Relaxed crystal structures

HfTa5Nb6 (Immm), relaxed in r2SCAN:
{"group": "Immm", "cell": {"a": 4.7, "b": 6.668, "c": 14.047}, "sites": [["Hf", "2a", 0, 0, 0], ["Ta", "2d", 0.5, 0, 0.5], ["Ta", "4i", 0, 0, 0.3328], ["Ta", "4j", 0.5, 0, 0.1647], ["Nb", "4h", 0, 0.2386, 0.5], ["Nb", "8l", 0, 0.2545, 0.1708]]}

Ta8Sn (C2/m), relaxed in r2SCAN:
{"group": "C2/m", "cell": {"a": 9.979, "b": 4.71, "c": 8.595, "beta": 125.06}, "sites": [["Sn", "2a", 0, 0, 0], ["Ta", "4i", 0.3368, 0, 0.4472], ["Ta", "4i", 0.6596, 0, 0.8879], ["Ta", "4i", 0.0039, 0, 0.3397], ["Ta", "4i", 0.3224, 0, 0.7674]]}
